Relaxed structures from a DFT study of AlMe3 adsorbed on bare α-quartz SiO2(0001), closed by siloxane bridges

They can include metastable forms and reference structures, such as a clean host or a free molecule. Learned potentials proposed many of the starting structures, and made any amorphous part.

A slab (AlC3H23O77Si35), relaxed in r2SCAN+rVV10 with the first 56 atoms held:
139
Lattice="12.8783 0 0 -6.4392 11.153 0 0 0 29" pbc="T T F"
O 4.898 0.035 5
H 0.004 0.703 5.009
O 0.299 1.628 5
H 8.283 2.296 5.009
O 8.578 3.221 5
H 3.683 3.89 5.009
O 3.978 4.815 5
H -0.916 5.483 5.009
O -0.621 6.408 5
H 7.363 7.076 5.009
O 7.658 8.001 5
H 2.764 8.669 5.009
O 3.058 9.595 5
H -1.836 10.263 5.009
H 6.634 0.006 5.192
H 2.035 1.599 5.192
H 10.314 3.192 5.192
H 5.714 4.786 5.192
H 1.115 6.379 5.192
H -3.485 7.972 5.192
H 4.794 9.565 5.192
O 7.541 0.274 5.441
O 2.942 1.867 5.441
O -1.658 3.46 5.441
O 6.621 5.053 5.441
O 2.022 6.647 5.441
O -2.578 8.24 5.441
O 5.701 9.833 5.441
Si 4.106 0.968 6.098
Si -0.493 2.562 6.098
Si 7.786 4.155 6.098
Si 3.187 5.748 6.098
Si -1.413 7.341 6.098
Si 6.866 8.935 6.098
Si 2.267 10.528 6.098
O 9.677 0.513 6.697
O 5.077 2.107 6.697
O 0.478 3.7 6.697
O 8.757 5.293 6.697
O 4.157 6.887 6.697
O -0.442 8.48 6.697
O -5.042 10.073 6.697
O -0.869 1.538 7.291
O 7.41 3.131 7.291
O 2.81 4.724 7.291
O -1.789 6.317 7.291
O 6.49 7.911 7.291
O 1.891 9.504 7.291
O -2.709 11.097 7.291
Si 10.744 0.739 7.89
Si 6.144 2.333 7.89
Si 1.545 3.926 7.89
Si -3.054 5.519 7.89
Si 5.224 7.113 7.89
Si 0.625 8.706 7.89
Si -3.974 10.299 7.89
O 4.715 10.44 8.448
O 6.541 0.884 8.463
O 1.946 2.474 8.457
O 10.222 4.067 8.462
O 5.637 5.666 8.465
O 1.021 7.253 8.458
O -3.562 8.85 8.456
O 10.156 1.573 9.135
O 5.551 3.175 9.133
O 0.94 4.757 9.127
O -3.646 6.356 9.132
O 4.631 7.949 9.132
O 0.038 9.543 9.134
O -4.579 11.13 9.127
Si 1.856 1.476 9.714
Si 10.145 3.073 9.723
Si 5.547 4.672 9.723
Si 0.932 6.255 9.715
Si -3.649 7.857 9.717
Si 4.626 9.451 9.712
Si 0.025 11.041 9.724
O 7.708 0.247 10.692
O 0.549 1.586 10.668
O 3.108 1.812 10.677
O 8.833 3.176 10.675
O -1.49 3.426 10.693
O 4.248 4.81 10.686
O 6.774 5.016 10.717
O -0.374 6.365 10.671
O 2.183 6.585 10.681
O 7.914 7.973 10.66
O -2.407 8.204 10.692
O 3.311 9.575 10.653
O 5.87 9.799 10.685
O -1.284 11.141 10.677
Si 7.838 0.309 12.308
Si 0.516 1.431 12.294
Si 3.241 1.894 12.291
Si 8.8 3.012 12.3
Si -1.358 3.502 12.309
Si 4.189 4.606 12.299
Si 6.939 5.087 12.324
Si -0.406 6.212 12.297
Si 2.32 6.684 12.293
Si 7.876 7.812 12.284
Si -2.28 8.28 12.309
Si 3.273 9.398 12.277
Si 5.996 9.874 12.301
Si -1.322 10.985 12.302
O 3.366 7.839 12.647
O 8.876 1.461 12.711
O 4.291 3.05 12.651
O -0.326 4.66 12.708
O 7.963 6.255 12.678
O -1.245 9.433 12.712
O -5.849 11.03 12.703
O 6.523 8.454 12.847
O 1.923 10.039 12.846
O 3.767 0.486 12.858
O 6.387 0.592 12.942
O -0.827 2.088 12.86
O 1.793 2.191 12.924
O 7.451 3.665 12.863
O 10.066 3.777 12.94
O 2.856 5.274 12.865
O -1.752 6.865 12.861
O 0.872 6.968 12.929
O -3.735 8.566 12.932
O 4.541 10.153 12.927
O 5.473 5.351 13.005
H 4.646 8.051 15.071
H 7.964 5.011 15.238
H 5.158 2.976 15.264
H 3.546 3.702 15.315
Al 5.381 5.571 15.33
H 3.219 7.041 15.341
H 7.713 6.749 15.412
C 4.275 7.166 15.593
C 4.577 3.812 15.662
C 7.305 5.768 15.669
H 4.306 7.406 16.664
H 4.543 3.675 16.75
H 7.417 5.671 16.758

A slab (AlC3H23O77Si35), relaxed in r2SCAN+rVV10 with the first 56 atoms held:
139
Lattice="12.8783 0 0 -6.4392 11.153 0 0 0 29" pbc="T T F"
O 4.898 0.035 5
H 0.004 0.703 5.009
O 0.299 1.628 5
H 8.283 2.296 5.009
O 8.578 3.221 5
H 3.683 3.89 5.009
O 3.978 4.815 5
H -0.916 5.483 5.009
O -0.621 6.408 5
H 7.363 7.076 5.009
O 7.658 8.001 5
H 2.764 8.669 5.009
O 3.058 9.595 5
H -1.836 10.263 5.009
H 6.634 0.006 5.192
H 2.035 1.599 5.192
H 10.314 3.192 5.192
H 5.714 4.786 5.192
H 1.115 6.379 5.192
H -3.485 7.972 5.192
H 4.794 9.565 5.192
O 7.541 0.274 5.441
O 2.942 1.867 5.441
O -1.658 3.46 5.441
O 6.621 5.053 5.441
O 2.022 6.647 5.441
O -2.578 8.24 5.441
O 5.701 9.833 5.441
Si 4.106 0.968 6.098
Si -0.493 2.562 6.098
Si 7.786 4.155 6.098
Si 3.187 5.748 6.098
Si -1.413 7.341 6.098
Si 6.866 8.935 6.098
Si 2.267 10.528 6.098
O 9.677 0.513 6.697
O 5.077 2.107 6.697
O 0.478 3.7 6.697
O 8.757 5.293 6.697
O 4.157 6.887 6.697
O -0.442 8.48 6.697
O -5.042 10.073 6.697
O -0.869 1.538 7.291
O 7.41 3.131 7.291
O 2.81 4.724 7.291
O -1.789 6.317 7.291
O 6.49 7.911 7.291
O 1.891 9.504 7.291
O -2.709 11.097 7.291
Si 10.744 0.739 7.89
Si 6.144 2.333 7.89
Si 1.545 3.926 7.89
Si -3.054 5.519 7.89
Si 5.224 7.113 7.89
Si 0.625 8.706 7.89
Si -3.974 10.299 7.89
O 10.234 4.067 8.449
O 6.54 0.88 8.458
O 1.956 2.477 8.456
O 5.621 5.664 8.463
O 1.026 7.254 8.457
O -3.576 8.847 8.461
O 4.718 10.445 8.465
O 10.15 1.575 9.131
O 5.556 3.17 9.133
O 0.94 4.757 9.127
O -3.643 6.353 9.135
O 4.632 7.955 9.134
O 0.02 9.537 9.127
O -4.566 11.136 9.132
Si 1.87 1.484 9.717
Si 10.145 3.078 9.712
Si 5.544 4.668 9.723
Si 0.935 6.256 9.713
Si -3.654 7.853 9.722
Si 4.628 9.452 9.723
Si 0.012 11.035 9.715
O 7.702 0.212 10.68
O 0.555 1.598 10.661
O 3.112 1.831 10.692
O 8.83 3.201 10.652
O -1.49 3.425 10.685
O 4.235 4.768 10.676
O 6.787 5.027 10.691
O -0.372 6.367 10.667
O 2.187 6.593 10.677
O 7.913 7.956 10.674
O -2.411 8.207 10.693
O 3.328 9.59 10.686
O 5.854 9.797 10.718
O -1.295 11.146 10.67
Si 7.839 0.311 12.292
Si 0.516 1.438 12.285
Si 3.239 1.907 12.308
Si 8.792 3.025 12.276
Si -1.364 3.501 12.3
Si 4.196 4.612 12.301
Si 6.918 5.089 12.307
Si -0.405 6.211 12.293
Si 2.32 6.674 12.29
Si 7.88 7.792 12.299
Si -2.279 8.283 12.309
Si 3.269 9.386 12.299
Si 6.018 9.867 12.325
Si -1.326 10.992 12.296
O 8.885 1.466 12.647
O 4.274 3.061 12.711
O -0.33 4.657 12.702
O 7.956 6.241 12.71
O 3.37 7.829 12.652
O -1.246 9.44 12.707
O -5.837 11.035 12.68
O -0.836 2.081 12.848
O 7.442 3.666 12.845
O 3.767 0.492 12.86
O 6.39 0.596 12.928
O 1.784 2.193 12.932
O 10.06 3.78 12.926
O 2.846 5.266 12.857
O 5.466 5.372 12.941
O -1.748 6.868 12.859
O 0.872 6.971 12.923
O 6.53 8.445 12.862
O -3.734 8.558 12.939
O 1.935 10.054 12.864
O 4.552 10.13 13.006
H 10.182 1.682 15.069
H 8.745 0.689 15.343
H 4.212 7.756 15.277
H 2.604 8.495 15.303
H 7.03 9.764 15.251
Al 4.453 10.35 15.335
H 0.357 0.352 15.419
C 9.802 0.803 15.594
C 3.631 8.598 15.663
C 6.378 10.529 15.679
H 9.837 1.046 16.664
H 3.581 8.466 16.751
H 6.487 10.435 16.767

A slab (AlC3H23O77Si35), relaxed in r2SCAN+rVV10 with the first 56 atoms held:
139
Lattice="12.8783 0 0 -6.4392 11.153 0 0 0 29" pbc="T T F"
O 4.898 0.035 5
H 0.004 0.703 5.009
O 0.299 1.628 5
H 8.283 2.296 5.009
O 8.578 3.221 5
H 3.683 3.89 5.009
O 3.978 4.815 5
H -0.916 5.483 5.009
O -0.621 6.408 5
H 7.363 7.076 5.009
O 7.658 8.001 5
H 2.764 8.669 5.009
O 3.058 9.595 5
H -1.836 10.263 5.009
H 6.634 0.006 5.192
H 2.035 1.599 5.192
H 10.314 3.192 5.192
H 5.714 4.786 5.192
H 1.115 6.379 5.192
H -3.485 7.972 5.192
H 4.794 9.565 5.192
O 7.541 0.274 5.441
O 2.942 1.867 5.441
O -1.658 3.46 5.441
O 6.621 5.053 5.441
O 2.022 6.647 5.441
O -2.578 8.24 5.441
O 5.701 9.833 5.441
Si 4.106 0.968 6.098
Si -0.493 2.562 6.098
Si 7.786 4.155 6.098
Si 3.187 5.748 6.098
Si -1.413 7.341 6.098
Si 6.866 8.935 6.098
Si 2.267 10.528 6.098
O 9.677 0.513 6.697
O 5.077 2.107 6.697
O 0.478 3.7 6.697
O 8.757 5.293 6.697
O 4.157 6.887 6.697
O -0.442 8.48 6.697
O -5.042 10.073 6.697
O -0.869 1.538 7.291
O 7.41 3.131 7.291
O 2.81 4.724 7.291
O -1.789 6.317 7.291
O 6.49 7.911 7.291
O 1.891 9.504 7.291
O -2.709 11.097 7.291
Si 10.744 0.739 7.89
Si 6.144 2.333 7.89
Si 1.545 3.926 7.89
Si -3.054 5.519 7.89
Si 5.224 7.113 7.89
Si 0.625 8.706 7.89
Si -3.974 10.299 7.89
O 4.722 10.442 8.449
O 6.542 0.883 8.462
O 1.95 2.477 8.46
O 10.218 4.064 8.455
O 5.621 5.663 8.465
O 1.047 7.261 8.463
O -3.571 8.848 8.459
O 10.142 1.568 9.13
O 5.547 3.173 9.132
O 0.934 4.76 9.123
O -3.64 6.356 9.135
O 4.633 7.951 9.132
O 0.036 9.542 9.133
O -4.572 11.133 9.129
Si 1.864 1.478 9.716
Si 10.135 3.068 9.714
Si 5.54 4.67 9.726
Si 0.943 6.256 9.713
Si -3.652 7.856 9.721
Si 4.633 9.454 9.712
Si 0.026 11.041 9.723
O 7.709 0.247 10.691
O 0.557 1.59 10.67
O 3.114 1.819 10.682
O 8.829 3.178 10.67
O -1.491 3.41 10.675
O 4.232 4.79 10.687
O 6.788 5.016 10.693
O -0.367 6.403 10.655
O 2.195 6.545 10.697
O 7.914 7.962 10.671
O -2.411 8.214 10.693
O 3.316 9.579 10.651
O 5.876 9.8 10.687
O -1.283 11.142 10.677
Si 7.841 0.317 12.307
Si 0.521 1.437 12.296
Si 3.247 1.901 12.295
Si 8.801 3.025 12.297
Si -1.354 3.504 12.289
Si 4.214 4.615 12.309
Si 6.931 5.097 12.307
Si -0.403 6.221 12.277
Si 2.326 6.691 12.302
Si 7.875 7.809 12.296
Si -2.28 8.284 12.309
Si 3.279 9.408 12.274
Si 6.002 9.88 12.303
Si -1.32 10.988 12.303
O -0.31 4.663 12.646
O 3.373 7.846 12.642
O 8.876 1.472 12.708
O 4.287 3.058 12.674
O 7.959 6.256 12.704
O -1.244 9.436 12.714
O -5.844 11.037 12.705
O 1.93 10.047 12.846
O 3.771 0.491 12.86
O 6.39 0.594 12.942
O -0.822 2.097 12.858
O 1.796 2.197 12.927
O 7.457 3.683 12.862
O 10.075 3.789 12.924
O 2.871 5.283 12.927
O 5.479 5.38 12.944
O -1.747 6.866 12.854
O 0.874 6.97 12.926
O 6.528 8.464 12.857
O -3.732 8.565 12.939
O 4.546 10.161 12.926
H 0.479 3.678 15.108
H 4.1 7.246 15.247
H 4.954 3.919 15.282
H 2.399 7.726 15.336
H 3.653 2.729 15.415
Al 2.611 5.12 15.415
H 0.011 5.366 15.363
C 0.738 4.598 15.636
C 3.966 3.734 15.711
C 3.131 6.991 15.682
H 0.583 4.393 16.703
H 4.116 3.696 16.799
H 3.227 7.148 16.764
